Relaxed structures: F-43m GaP(100) on P4/nmm BiOCl(001)

2 cells of GaP(100) on 2 of BiOCl(001), with [001] along [110]; the film is strained by +1.3% and +1.3% in the plane and −1.2% along its normal. The learned potential PET-MAD placed the film on the substrate, for up to three pairs of terminations. DFT then relaxed up to 6 Å on each side of the interface, with the rest of the substrate held and the rest of the film rigid, and the same atoms of each slab alone.

The interface (12 Bi, 12 Cl, 14 Ga, 12 O and 14 P atoms), relaxed in r2SCAN+rVV10:
64
Lattice="3.8929 3.8929 0 -3.8929 3.8929 0 0 0 51.84" pbc="T T F"
Cl -1.947 3.897 6.535
Cl 1.946 3.897 6.535
Bi -0.005 1.946 7.91
Bi -0.005 5.839 7.91
O -0.001 0.004 9.165
O -1.948 1.949 9.163
O 1.945 1.949 9.163
O -0.001 3.897 9.165
Bi -1.948 3.898 10.413
Bi 1.944 3.897 10.413
Cl 0 1.946 11.752
Cl 0 5.839 11.752
Cl -1.946 3.893 13.927
Cl 1.946 3.893 13.927
Bi 0 1.946 15.258
Bi 0 5.839 15.258
O 0 0 16.516
O -1.946 1.947 16.516
O 1.946 1.946 16.516
O 0 3.893 16.516
Bi -1.946 3.893 17.774
Bi 1.946 3.893 17.774
Cl 0 1.946 19.104
Cl 0 5.839 19.104
Cl -1.946 3.893 21.279
Cl 1.946 3.893 21.279
Bi 0.001 1.947 22.614
Bi -0.002 5.84 22.614
O 0 0.001 23.869
O -1.946 1.947 23.865
O 1.946 1.947 23.87
O 0 3.893 23.869
Bi -1.947 3.891 25.118
Bi 1.946 3.896 25.118
Cl -0.07 1.947 26.438
Cl 0.07 5.84 26.439
Ga -1.946 1.946 28.541
P 1.947 3.659 28.85
P -1.946 4.127 28.85
Ga 0 0 30.258
Ga 0 3.893 30.258
P -0.005 1.947 31.62
P 0.005 5.84 31.619
Ga -1.947 1.947 32.965
Ga 1.946 1.947 32.958
P -1.947 3.894 34.307
P 1.946 3.894 34.307
Ga -0.001 0.001 35.649
Ga -0.001 3.894 35.649
P -0.001 1.947 36.991
P -0.001 5.84 36.991
Ga -1.947 1.947 38.333
Ga 1.946 1.947 38.333
P -1.947 3.894 39.674
P 1.946 3.894 39.674
Ga 0 0.006 41.015
Ga 0 3.898 41.014
P 0 1.953 42.348
P -0.002 5.843 42.347
Ga -1.946 1.953 43.714
Ga 1.946 1.953 43.718
P -2.184 3.898 45.147
P 2.172 3.903 45.148
Ga -0.006 3.897 45.278

The strained slab of F-43m GaP(100) alone (14 Ga and 14 P atoms), relaxed in r2SCAN+rVV10:
28
Lattice="3.8929 3.8929 0 -3.8929 3.8929 0 0 0 30.24" pbc="T T F"
Ga 1.945 5.84 6.768
P 1.946 3.661 6.947
P -1.948 4.125 6.947
Ga -0.001 0.001 8.384
Ga -0.001 3.893 8.384
P 0.001 1.947 9.748
P -0.005 5.84 9.748
Ga 1.945 1.946 11.09
Ga 1.944 5.839 11.087
P -1.949 3.893 12.432
P 1.944 3.893 12.432
Ga -0.002 3.893 13.774
Ga 3.891 3.893 13.774
P -0.002 1.946 15.116
P -0.002 5.839 15.116
Ga 1.944 1.946 16.458
Ga 1.944 5.839 16.458
P -1.949 3.893 17.8
P 1.944 3.893 17.8
Ga -0.002 0.005 19.14
Ga -0.001 3.897 19.139
P -0.002 1.952 20.473
P -0.003 5.842 20.472
Ga -1.947 1.952 21.84
Ga 1.944 1.952 21.844
P -2.186 3.897 23.272
P 2.17 3.902 23.274
Ga -0.007 3.896 23.403

The interface (12 Bi, 12 Cl, 14 Ga, 12 O and 14 P atoms), relaxed in r2SCAN+rVV10:
64
Lattice="3.8929 3.8929 0 -3.8929 3.8929 0 0 0 56" pbc="T T F"
Cl -1.947 3.897 7.216
Cl 1.946 3.897 7.216
Bi -0.005 1.946 8.592
Bi -0.005 5.839 8.592
O -0.001 0.004 9.846
O -1.948 1.949 9.845
O 1.945 1.949 9.845
O -0.001 3.897 9.846
Bi -1.948 3.898 11.095
Bi 1.944 3.897 11.095
Cl 0 1.946 12.434
Cl 0 5.839 12.434
Cl -1.946 3.893 14.609
Cl 1.946 3.893 14.609
Bi 0 1.946 15.939
Bi 0 5.839 15.939
O 0 0 17.198
O -1.946 1.947 17.198
O 1.946 1.946 17.198
O 0 3.893 17.198
Bi -1.946 3.893 18.456
Bi 1.946 3.893 18.456
Cl 0 1.946 19.786
Cl 0 5.839 19.786
Cl -1.946 3.893 21.961
Cl 1.946 3.893 21.961
Bi -0.003 1.947 23.295
Bi 0.004 5.84 23.295
O 0 0.001 24.547
O -1.946 1.946 24.546
O 0 3.893 24.547
O -1.946 5.839 24.547
Bi -1.947 3.901 25.816
Bi 1.946 3.892 25.782
Cl 0.028 1.938 27.151
Cl -0.027 5.831 27.152
P -1.943 3.332 29.628
Ga -3.429 4.02 31.141
Ga -0.457 4.02 31.14
P 0.06 2.064 32.41
P -0.054 5.956 32.409
Ga -1.943 1.991 33.719
Ga 1.95 2.029 33.821
P -1.942 3.939 35.107
P 1.95 3.984 35.123
Ga 0.004 0.075 36.457
Ga 0.004 3.968 36.457
P 0.004 2.022 37.799
P 0.004 5.915 37.799
Ga -1.942 2.022 39.141
Ga 1.95 2.022 39.141
P -1.942 3.968 40.483
P 1.95 3.968 40.483
Ga 0.004 0.075 41.825
Ga 0.004 3.968 41.825
P 0.001 2.021 43.146
P 0.001 5.915 43.173
Ga -1.918 2.026 44.498
Ga 1.921 2.026 44.501
P -1.944 3.971 45.861
P 1.946 3.973 45.864
Ga 0.001 4.452 47.121
Ga 0.004 7.385 47.116
P -0.038 5.922 48.802

The strained slab of F-43m GaP(100) alone (14 Ga and 14 P atoms), relaxed in r2SCAN+rVV10:
28
Lattice="3.8929 3.8929 0 -3.8929 3.8929 0 0 0 33.6" pbc="T T F"
P -1.936 3.882 7.13
Ga -3.383 3.912 8.809
Ga -0.489 3.912 8.809
P 0.012 1.965 10.07
P 0.007 5.859 10.07
Ga -1.937 1.945 11.431
Ga 1.956 1.982 11.436
P -1.938 3.909 12.771
P 1.955 3.912 12.785
Ga 0.008 0.019 14.119
Ga 0.008 3.912 14.119
P 0.008 1.965 15.461
P 0.008 5.858 15.461
Ga -1.938 1.965 16.802
Ga 1.954 1.965 16.802
P -1.938 3.912 18.144
P 1.954 3.912 18.144
Ga 0.008 0.019 19.486
Ga 0.008 3.912 19.486
P 0.005 1.965 20.807
P 0.005 5.859 20.835
Ga -1.914 1.97 22.16
Ga 1.925 1.97 22.163
P -1.94 3.915 23.522
P 1.95 3.917 23.526
Ga 0.005 4.396 24.783
Ga 0.008 7.329 24.777
P -0.034 5.866 26.464
